Relaxed structures from a DFT study of interstitial Mo at the 1/2⟨111⟩ 71° mixed dislocation in Mo (Im-3m)

They can include metastable forms and reference structures, such as a clean host or a free molecule. Learned potentials proposed many of the starting structures, and made any amorphous part.

The defect in the dipole's cell (Mo610), relaxed in PBEsol with the first 417 atoms held:
610
Lattice="37.2058 0 -0.4518 1.2365 31.0146 0.4354 0 0 8.1315" pbc="T T T"
Mo 36.503 13.11 -0.17
Mo 28.993 4.07 -0.117
Mo 36.82 4.25 -0.085
Mo 21.181 4.267 -0.144
Mo 25.13 6.333 -0.12
Mo 32.86 6.316 -0.112
Mo 17.371 6.608 -0.111
Mo 28.992 8.49 -0.117
Mo 36.648 8.634 -0.127
Mo 21.357 8.67 -0.1
Mo 32.789 10.741 -0.128
Mo 25.204 10.775 -0.101
Mo 28.992 12.929 -0.115
Mo 21.506 13.174 -0.055
Mo 13.905 9.036 0.001
Mo 17.725 11.089 -0.047
Mo 14.124 13.567 0.037
Mo 17.855 15.637 0.018
Mo 10.41 11.468 0.111
Mo 10.399 15.875 0.106
Mo 6.924 9.01 0.228
Mo 6.688 13.537 0.182
Mo 2.95 15.581 0.2
Mo 3.434 6.584 0.337
Mo 3.089 11.046 0.273
Mo 3.693 2.279 0.429
Mo 7.634 4.643 0.438
Mo 7.77 0.3 0.521
Mo 15.705 0.194 0.643
Mo 11.747 2.535 0.604
Mo 19.779 2.158 0.719
Mo 15.888 4.507 0.737
Mo 11.963 6.821 0.708
Mo 35.569 2.031 0.842
Mo 31.592 4.093 0.797
Mo 23.794 4.17 0.767
Mo 27.705 6.286 0.785
Mo 35.445 6.386 0.794
Mo 19.969 6.503 0.786
Mo 31.546 8.502 0.784
Mo 23.896 8.584 0.795
Mo 16.336 8.886 0.841
Mo 27.727 10.72 0.792
Mo 35.31 10.815 0.764
Mo 20.198 10.967 0.831
Mo 31.505 12.939 0.774
Mo 23.987 13.062 0.827
Mo 16.582 13.432 0.902
Mo 20.321 15.509 0.894
Mo 5.072 28.987 0.946
Mo 9.275 9.206 1.041
Mo 12.848 11.391 0.952
Mo 9.16 13.642 1.036
Mo 12.898 15.846 0.98
Mo 16.654 17.957 0.961
Mo 9.136 18.08 1.014
Mo 5.331 20.204 1.024
Mo 12.914 20.298 0.997
Mo 16.745 22.435 0.993
Mo 9.094 22.517 1.004
Mo 5.196 24.632 0.994
Mo 12.935 24.733 1.003
Mo 16.847 26.849 1.021
Mo 9.049 26.926 0.991
Mo 12.955 29.146 1.013
Mo 5.542 11.198 1.137
Mo 5.418 15.718 1.07
Mo 6.079 6.699 1.244
Mo 1.978 8.735 1.219
Mo 1.771 13.242 1.159
Mo 2.253 4.361 1.279
Mo 2.436 0.066 1.365
Mo 6.379 2.417 1.367
Mo 10.411 0.344 1.469
Mo 10.405 4.759 1.465
Mo 18.37 0.067 1.57
Mo 22.428 2.039 1.639
Mo 14.434 2.425 1.569
Mo 37.691 15.438 1.589
Mo 26.396 4.1 1.68
Mo 34.199 4.157 1.712
Mo 18.549 4.379 1.656
Mo 30.28 6.28 1.691
Mo 22.553 6.41 1.687
Mo 14.726 6.717 1.691
Mo 26.442 8.519 1.693
Mo 34.1 8.553 1.686
Mo 18.83 8.77 1.719
Mo 30.258 10.707 1.687
Mo 22.694 10.862 1.719
Mo 26.483 12.975 1.71
Mo 34.012 13.005 1.66
Mo 15.277 11.234 1.798
Mo 19.039 13.299 1.776
Mo 22.786 15.382 1.77
Mo 19.135 17.845 1.843
Mo 11.562 9.219 1.891
Mo 11.65 13.653 1.893
Mo 7.902 15.827 1.942
Mo 15.384 15.757 1.855
Mo 11.649 18.09 1.903
Mo 15.437 20.244 1.889
Mo 7.852 20.278 1.916
Mo 19.283 22.349 1.888
Mo 3.993 22.384 1.915
Mo 11.648 22.529 1.905
Mo 7.78 24.703 1.9
Mo 15.511 24.686 1.909
Mo 3.821 26.769 1.873
Mo 19.46 26.752 1.932
Mo 11.648 26.949 1.905
Mo 7.714 29.086 1.871
Mo 15.577 29.082 1.937
Mo 7.973 11.368 1.982
Mo 4.231 13.387 2.03
Mo 4.138 17.908 1.959
Mo 0.83 6.478 2.149
Mo 4.482 8.855 2.097
Mo 0.609 10.919 2.105
Mo 1.02 2.149 2.216
Mo 4.919 4.491 2.198
Mo 8.834 6.815 2.218
Mo 5.109 0.192 2.293
Mo 9.07 2.532 2.331
Mo 13.05 0.301 2.416
Mo 17.114 2.289 2.507
Mo 13.177 4.653 2.495
Mo 36.503 13.11 2.54
Mo 28.993 4.07 2.593
Mo 36.82 4.25 2.625
Mo 21.181 4.267 2.567
Mo 25.13 6.333 2.59
Mo 32.86 6.316 2.599
Mo 17.371 6.608 2.6
Mo 28.992 8.49 2.594
Mo 36.648 8.634 2.584
Mo 21.357 8.67 2.61
Mo 32.789 10.741 2.583
Mo 25.204 10.775 2.61
Mo 28.992 12.929 2.596
Mo 13.905 9.036 2.712
Mo 17.725 11.089 2.663
Mo 21.506 13.174 2.656
Mo 14.124 13.567 2.748
Mo 17.855 15.637 2.729
Mo 10.41 11.467 2.822
Mo 10.399 15.875 2.816
Mo 6.629 18.014 2.839
Mo 14.158 18.044 2.789
Mo 17.947 20.157 2.78
Mo 10.383 20.311 2.812
Mo 6.541 22.465 2.813
Mo 14.199 22.5 2.805
Mo 18.088 24.609 2.811
Mo 10.36 24.739 2.807
Mo 6.441 26.862 2.786
Mo 14.244 26.919 2.819
Mo 10.339 29.147 2.796
Mo 6.924 9.01 2.939
Mo 6.688 13.537 2.893
Mo 2.95 15.581 2.911
Mo 18.212 28.98 2.86
Mo 3.434 6.584 3.047
Mo 3.089 11.046 2.983
Mo 3.693 2.279 3.139
Mo 7.634 4.643 3.148
Mo 7.77 0.3 3.232
Mo 11.747 2.535 3.315
Mo 15.705 0.194 3.353
Mo 19.779 2.158 3.43
Mo 15.888 4.507 3.448
Mo 11.963 6.821 3.419
Mo 31.592 4.093 3.508
Mo 23.794 4.17 3.477
Mo 27.705 6.286 3.495
Mo 35.445 6.386 3.505
Mo 19.969 6.503 3.497
Mo 31.546 8.502 3.495
Mo 23.896 8.584 3.505
Mo 27.727 10.72 3.502
Mo 35.31 10.815 3.475
Mo 20.198 10.967 3.542
Mo 31.505 12.939 3.485
Mo 23.987 13.062 3.537
Mo 35.569 2.031 3.553
Mo 16.336 8.886 3.552
Mo 16.582 13.432 3.612
Mo 20.321 15.509 3.605
Mo 12.848 11.391 3.662
Mo 9.16 13.642 3.746
Mo 12.898 15.846 3.691
Mo 16.654 17.957 3.672
Mo 9.136 18.08 3.725
Mo 5.331 20.204 3.735
Mo 12.914 20.298 3.707
Mo 16.745 22.435 3.704
Mo 9.094 22.517 3.714
Mo 5.196 24.632 3.704
Mo 12.935 24.733 3.714
Mo 16.847 26.849 3.732
Mo 9.049 26.926 3.701
Mo 5.072 28.987 3.657
Mo 12.955 29.146 3.724
Mo 9.274 9.205 3.752
Mo 5.542 11.198 3.848
Mo 5.418 15.718 3.78
Mo 1.978 8.735 3.929
Mo 1.771 13.242 3.869
Mo 2.253 4.361 3.99
Mo 6.079 6.699 3.954
Mo 2.436 0.066 4.075
Mo 6.379 2.417 4.078
Mo 10.411 0.344 4.179
Mo 10.405 4.759 4.176
Mo 18.37 0.067 4.28
Mo 22.428 2.039 4.349
Mo 14.434 2.425 4.279
Mo 37.691 15.438 4.299
Mo 26.396 4.1 4.39
Mo 34.199 4.157 4.423
Mo 18.549 4.379 4.367
Mo 30.28 6.28 4.402
Mo 22.553 6.41 4.398
Mo 14.726 6.717 4.402
Mo 26.442 8.519 4.404
Mo 34.1 8.553 4.396
Mo 18.83 8.77 4.429
Mo 30.258 10.707 4.397
Mo 22.694 10.862 4.429
Mo 26.483 12.975 4.42
Mo 34.012 13.005 4.37
Mo 15.277 11.234 4.509
Mo 19.039 13.299 4.487
Mo 22.786 15.382 4.48
Mo 11.562 9.219 4.602
Mo 11.65 13.653 4.603
Mo 15.384 15.757 4.565
Mo 19.135 17.845 4.553
Mo 11.649 18.09 4.613
Mo 15.437 20.244 4.6
Mo 7.852 20.278 4.627
Mo 19.283 22.349 4.599
Mo 3.993 22.384 4.626
Mo 11.648 22.529 4.616
Mo 7.78 24.703 4.61
Mo 15.511 24.686 4.619
Mo 3.821 26.769 4.584
Mo 19.46 26.752 4.642
Mo 11.648 26.949 4.616
Mo 7.714 29.086 4.581
Mo 15.577 29.082 4.647
Mo 7.973 11.368 4.693
Mo 4.231 13.387 4.741
Mo 7.902 15.827 4.653
Mo 4.138 17.908 4.669
Mo 4.482 8.855 4.808
Mo 0.609 10.919 4.816
Mo 1.02 2.149 4.926
Mo 4.919 4.491 4.909
Mo 0.83 6.478 4.86
Mo 8.834 6.815 4.928
Mo 5.109 0.192 5.004
Mo 9.07 2.532 5.041
Mo 13.05 0.301 5.126
Mo 17.114 2.289 5.218
Mo 13.177 4.653 5.205
Mo 28.993 4.07 5.304
Mo 36.82 4.25 5.336
Mo 21.181 4.267 5.277
Mo 25.13 6.333 5.301
Mo 32.86 6.316 5.309
Mo 17.371 6.608 5.31
Mo 28.992 8.49 5.304
Mo 36.648 8.634 5.294
Mo 21.357 8.67 5.321
Mo 32.788 10.741 5.293
Mo 25.204 10.775 5.32
Mo 28.992 12.929 5.307
Mo 36.503 13.11 5.251
Mo 13.905 9.036 5.422
Mo 17.725 11.089 5.374
Mo 21.506 13.174 5.366
Mo 17.855 15.637 5.439
Mo 10.41 11.467 5.532
Mo 14.124 13.567 5.459
Mo 10.399 15.875 5.527
Mo 14.158 18.044 5.5
Mo 17.947 20.157 5.49
Mo 10.383 20.311 5.522
Mo 6.541 22.465 5.524
Mo 14.199 22.5 5.516
Mo 18.088 24.609 5.522
Mo 10.36 24.739 5.518
Mo 6.441 26.862 5.497
Mo 14.244 26.919 5.529
Mo 10.339 29.147 5.507
Mo 6.924 9.01 5.649
Mo 6.688 13.537 5.603
Mo 2.95 15.581 5.621
Mo 6.629 18.014 5.55
Mo 18.212 28.98 5.57
Mo 3.089 11.046 5.694
Mo 3.693 2.279 5.85
Mo 3.434 6.584 5.758
Mo 7.77 0.3 5.942
Mo 7.634 4.642 5.859
Mo 11.747 2.535 6.025
Mo 15.705 0.194 6.064
Mo 19.779 2.158 6.14
Mo 11.963 6.821 6.129
Mo 31.592 4.093 6.218
Mo 23.794 4.17 6.188
Mo 15.888 4.507 6.158
Mo 27.705 6.286 6.206
Mo 35.445 6.386 6.215
Mo 19.969 6.503 6.207
Mo 31.546 8.502 6.205
Mo 23.896 8.584 6.216
Mo 27.727 10.72 6.213
Mo 35.31 10.815 6.185
Mo 31.505 12.939 6.195
Mo 23.987 13.062 6.248
Mo 35.569 2.031 6.263
Mo 16.336 8.886 6.262
Mo 20.198 10.967 6.252
Mo 16.582 13.432 6.323
Mo 20.321 15.509 6.315
Mo 12.848 11.39 6.373
Mo 12.898 15.846 6.401
Mo 16.654 17.957 6.382
Mo 9.136 18.08 6.435
Mo 5.331 20.204 6.445
Mo 12.914 20.298 6.418
Mo 16.745 22.435 6.415
Mo 9.094 22.517 6.425
Mo 5.196 24.632 6.415
Mo 12.935 24.733 6.424
Mo 16.847 26.849 6.442
Mo 9.049 26.926 6.412
Mo 5.072 28.987 6.367
Mo 12.955 29.146 6.434
Mo 9.274 9.206 6.463
Mo 9.16 13.642 6.457
Mo 5.418 15.718 6.491
Mo 1.978 8.735 6.64
Mo 5.542 11.198 6.558
Mo 1.771 13.242 6.58
Mo 2.253 4.361 6.7
Mo 6.079 6.699 6.665
Mo 2.436 0.066 6.786
Mo 6.379 2.417 6.789
Mo 10.411 0.344 6.89
Mo 10.405 4.758 6.887
Mo 18.37 0.067 6.991
Mo 14.434 2.425 6.99
Mo 37.691 15.438 7.009
Mo 22.428 2.039 7.06
Mo 26.396 4.1 7.101
Mo 34.199 4.157 7.134
Mo 18.549 4.379 7.078
Mo 30.28 6.28 7.113
Mo 22.553 6.41 7.109
Mo 14.726 6.717 7.113
Mo 26.442 8.519 7.115
Mo 34.1 8.553 7.107
Mo 18.83 8.77 7.14
Mo 30.258 10.707 7.108
Mo 22.694 10.862 7.14
Mo 26.483 12.975 7.131
Mo 34.012 13.005 7.081
Mo 15.277 11.234 7.22
Mo 19.039 13.299 7.198
Mo 22.786 15.382 7.191
Mo 11.562 9.219 7.313
Mo 11.65 13.653 7.314
Mo 15.384 15.757 7.276
Mo 19.135 17.845 7.264
Mo 11.649 18.09 7.324
Mo 15.437 20.244 7.311
Mo 7.852 20.278 7.338
Mo 19.283 22.349 7.31
Mo 3.993 22.384 7.337
Mo 11.648 22.529 7.327
Mo 7.78 24.703 7.321
Mo 15.511 24.686 7.33
Mo 3.821 26.769 7.295
Mo 11.648 26.949 7.327
Mo 7.714 29.086 7.292
Mo 7.973 11.368 7.404
Mo 7.902 15.827 7.364
Mo 4.138 17.908 7.38
Mo 19.46 26.752 7.353
Mo 15.577 29.082 7.358
Mo 4.482 8.855 7.519
Mo 0.609 10.919 7.527
Mo 4.231 13.387 7.452
Mo 1.02 2.149 7.637
Mo 4.919 4.491 7.62
Mo 0.83 6.478 7.571
Mo 8.834 6.815 7.639
Mo 5.109 0.192 7.715
Mo 13.05 0.301 7.837
Mo 9.07 2.532 7.752
Mo 17.114 2.289 7.929
Mo 13.177 4.653 7.916
Mo 14.158 18.044 8.211
Mo 17.947 20.157 8.201
Mo 10.383 20.311 8.233
Mo 6.541 22.465 8.235
Mo 14.199 22.5 8.227
Mo 18.088 24.609 8.233
Mo 10.36 24.739 8.229
Mo 6.441 26.862 8.208
Mo 14.244 26.919 8.24
Mo 10.339 29.147 8.218
Mo 6.629 18.014 8.261
Mo 18.212 28.98 8.281
Mo 32.736 15.198 -0.158
Mo 25.065 1.934 -0.146
Mo 32.929 1.94 -0.077
Mo 25.258 15.254 -0.07
Mo 21.595 17.708 0.008
Mo 25.606 24.244 0.048
Mo 21.769 22.231 0.066
Mo 22.072 26.65 0.135
Mo 26.209 28.576 0.234
Mo 22.273 30.954 0.22
Mo 30.299 26.348 0.312
Mo 30.234 30.675 0.331
Mo 34.299 28.63 0.433
Mo 38.216 30.963 0.427
Mo 34.715 24.319 0.53
Mo 35.108 19.812 0.643
Mo 35.219 15.302 0.716
Mo 31.478 17.391 0.748
Mo 31.394 21.806 0.712
Mo 27.684 1.872 0.779
Mo 27.746 15.172 0.803
Mo 27.775 19.617 0.82
Mo 24.052 17.565 0.877
Mo 24.216 22.083 0.946
Mo 27.897 24.049 0.863
Mo 20.426 20.039 0.956
Mo 1.48 22.273 1.019
Mo 20.648 24.518 1.005
Mo 1.211 26.668 0.961
Mo 1.666 17.77 1.083
Mo 24.708 26.519 1.067
Mo 20.858 28.866 1.072
Mo 28.903 28.478 1.204
Mo 24.942 30.817 1.151
Mo 32.882 30.732 1.276
Mo 37.274 24.434 1.446
Mo 33.112 26.421 1.354
Mo 36.979 28.762 1.364
Mo 37.565 19.958 1.512
Mo 33.785 21.974 1.53
Mo 33.948 17.486 1.605
Mo 30.152 24.032 1.615
Mo 30.302 1.877 1.706
Mo 30.242 15.15 1.679
Mo 26.513 17.439 1.736
Mo 30.219 19.574 1.665
Mo 22.888 19.903 1.831
Mo 26.617 21.898 1.795
Mo 23.196 24.403 1.915
Mo 23.523 28.734 1.998
Mo 27.45 26.368 2.058
Mo 27.595 30.708 2.092
Mo 31.604 28.5 2.178
Mo 35.547 30.841 2.21
Mo 35.793 26.556 2.306
Mo 36.209 22.144 2.398
Mo 32.423 24.106 2.435
Mo 36.408 17.625 2.47
Mo 32.663 19.673 2.513
Mo 25.065 1.932 2.563
Mo 32.928 1.941 2.633
Mo 32.736 15.199 2.555
Mo 25.259 15.254 2.642
Mo 28.992 17.373 2.597
Mo 28.998 21.791 2.602
Mo 21.594 17.709 2.719
Mo 25.329 19.743 2.693
Mo 2.429 28.878 2.735
Mo 2.835 20.091 2.845
Mo 21.774 22.239 2.783
Mo 2.627 24.54 2.798
Mo 22.075 26.645 2.849
Mo 25.795 24.281 2.851
Mo 26.218 28.576 2.95
Mo 22.273 30.953 2.93
Mo 30.236 30.673 3.039
Mo 30.316 26.312 3.073
Mo 34.301 28.626 3.141
Mo 38.216 30.962 3.137
Mo 34.765 24.311 3.29
Mo 35.22 15.3 3.428
Mo 35.107 19.815 3.357
Mo 31.355 21.863 3.424
Mo 27.685 1.872 3.489
Mo 27.746 15.172 3.515
Mo 31.475 17.393 3.457
Mo 27.768 19.609 3.538
Mo 24.054 17.569 3.589
Mo 20.428 20.041 3.666
Mo 24.242 22.105 3.661
Mo 1.483 22.271 3.733
Mo 20.648 24.517 3.718
Mo 1.214 26.669 3.673
Mo 1.665 17.77 3.794
Mo 24.74 26.51 3.772
Mo 20.857 28.866 3.781
Mo 28.541 24.186 3.851
Mo 28.912 28.477 3.914
Mo 24.939 30.82 3.862
Mo 32.885 30.732 3.983
Mo 33.099 26.421 4.09
Mo 36.979 28.76 4.075
Mo 37.563 19.96 4.225
Mo 37.271 24.437 4.166
Mo 33.944 17.492 4.315
Mo 33.748 22.003 4.264
Mo 30.301 1.875 4.416
Mo 30.242 15.151 4.39
Mo 30.217 19.588 4.375
Mo 26.518 17.442 4.451
Mo 22.887 19.906 4.541
Mo 26.656 21.932 4.488
Mo 23.233 24.407 4.616
Mo 23.524 28.733 4.706
Mo 27.488 26.332 4.785
Mo 27.592 30.711 4.802
Mo 31.611 28.51 4.893
Mo 35.546 30.84 4.921
Mo 35.782 26.557 5.027
Mo 36.196 22.15 5.113
Mo 31.95 24.215 5.069
Mo 36.406 17.627 5.18
Mo 32.666 19.672 5.214
Mo 25.066 1.933 5.275
Mo 32.927 1.94 5.342
Mo 32.737 15.198 5.264
Mo 28.994 17.375 5.308
Mo 29.013 21.839 5.305
Mo 25.258 15.254 5.352
Mo 21.596 17.708 5.429
Mo 25.329 19.749 5.401
Mo 2.429 28.878 5.446
Mo 21.775 22.236 5.486
Mo 25.873 24.275 5.511
Mo 2.624 24.539 5.509
Mo 2.834 20.091 5.556
Mo 22.08 26.648 5.551
Mo 22.273 30.953 5.641
Mo 30.322 26.312 5.736
Mo 26.211 28.577 5.653
Mo 30.235 30.676 5.75
Mo 38.216 30.962 5.847
Mo 34.302 28.631 5.851
Mo 34.656 24.327 5.974
Mo 35.22 15.302 6.137
Mo 35.108 19.817 6.066
Mo 31.341 21.863 6.146
Mo 27.684 1.872 6.2
Mo 27.745 15.172 6.225
Mo 31.472 17.393 6.165
Mo 27.775 19.625 6.246
Mo 24.055 17.571 6.3
Mo 20.427 20.04 6.376
Mo 24.239 22.097 6.353
Mo 1.482 22.272 6.442
Mo 20.652 24.517 6.422
Mo 1.213 26.67 6.385
Mo 1.664 17.77 6.504
Mo 24.733 26.514 6.466
Mo 20.858 28.865 6.492
Mo 29.192 24.212 6.623
Mo 28.899 28.488 6.62
Mo 24.939 30.818 6.572
Mo 32.887 30.737 6.696
Mo 33.094 26.427 6.786
Mo 36.979 28.762 6.787
Mo 37.562 19.961 6.934
Mo 37.265 24.435 6.867
Mo 33.945 17.49 7.024
Mo 33.737 22.019 6.952
Mo 30.301 1.876 7.128
Mo 30.243 15.151 7.1
Mo 30.225 19.58 7.082
Mo 26.517 17.443 7.159
Mo 26.653 21.946 7.195
Mo 22.889 19.905 7.251
Mo 23.188 24.404 7.312
Mo 27.462 26.359 7.447
Mo 23.524 28.731 7.417
Mo 27.592 30.707 7.513
Mo 31.601 28.512 7.597
Mo 35.546 30.841 7.631
Mo 32.047 24.223 7.701
Mo 35.784 26.552 7.727
Mo 36.197 22.154 7.81
Mo 36.408 17.628 7.89
Mo 32.67 19.659 7.919
Mo 28.993 17.373 8.018
Mo 29.022 21.809 8.023
Mo 25.335 19.757 8.106
Mo 2.627 24.54 8.219
Mo 2.43 28.879 8.157
Mo 2.834 20.092 8.267
